Relaxed structures: P63/mmc MoTe2(0001) on Cmcm Al2TiO5(010)

6 cells of MoTe2(0001) on 2 of Al2TiO5(010), with [11-20] along [100]; the film is strained by +4.7% and +1.2% in the plane and −1.8% along its normal. The learned potential PET-MAD placed the film on the substrate, for up to three pairs of terminations. DFT then relaxed up to 6 Å on each side of the interface, with the rest of the substrate held and the rest of the film rigid, and the same atoms of each slab alone.

The strained slab of P63/mmc MoTe2(0001) alone (24 Mo and 48 Te atoms), relaxed in r2SCAN+rVV10:
72
Lattice="3.5901 0 0 0 19.2822 0 0 0 38.4" pbc="T T F"
Te 1.762 0.806 7.054
Te 3.556 4.021 7.054
Te 1.761 7.234 7.054
Te 3.556 10.448 7.054
Te 1.762 13.662 7.053
Te 3.557 16.874 7.053
Mo 3.555 1.892 8.813
Mo 1.759 5.107 8.813
Mo 3.554 8.32 8.813
Mo 1.76 11.534 8.814
Mo 3.555 14.746 8.813
Mo 1.76 17.96 8.813
Te 1.76 0.808 10.572
Te 3.555 4.022 10.573
Te 1.76 7.236 10.573
Te 3.556 10.45 10.573
Te 1.761 13.663 10.573
Te 3.556 16.876 10.573
Te 3.56 1.93 13.941
Te 1.765 5.144 13.941
Te 3.56 8.357 13.941
Te 1.765 11.571 13.941
Te 3.56 14.785 13.941
Te 1.765 17.999 13.941
Mo 1.764 0.847 15.707
Mo 3.559 4.061 15.707
Mo 1.764 7.274 15.707
Mo 3.559 10.488 15.707
Mo 1.764 13.702 15.707
Mo 3.559 16.915 15.707
Te 3.558 1.929 17.474
Te 1.763 5.142 17.474
Te 3.558 8.356 17.474
Te 1.763 11.57 17.474
Te 3.558 14.783 17.474
Te 1.763 17.997 17.474
Te 1.759 0.843 20.928
Te 3.554 4.057 20.928
Te 1.759 7.27 20.928
Te 3.554 10.484 20.928
Te 1.759 13.698 20.928
Te 3.554 16.912 20.928
Mo 3.554 1.926 22.693
Mo 1.759 5.14 22.693
Mo 3.554 8.354 22.693
Mo 1.759 11.567 22.693
Mo 3.554 14.781 22.693
Mo 1.759 17.995 22.693
Te 1.76 0.842 24.455
Te 3.555 4.056 24.455
Te 1.76 7.27 24.455
Te 3.555 10.483 24.455
Te 1.76 13.697 24.455
Te 3.555 16.911 24.455
Te 3.561 1.966 27.826
Te 1.766 5.18 27.826
Te 3.561 8.393 27.826
Te 1.766 11.607 27.826
Te 3.561 14.821 27.826
Te 1.766 18.035 27.826
Mo 1.766 0.884 29.586
Mo 3.561 4.097 29.586
Mo 1.766 7.311 29.586
Mo 3.561 10.525 29.586
Mo 1.766 13.738 29.586
Mo 3.561 16.952 29.586
Te 3.561 1.965 31.347
Te 1.766 5.179 31.347
Te 3.561 8.393 31.347
Te 1.766 11.606 31.347
Te 3.561 14.82 31.347
Te 1.766 18.034 31.347
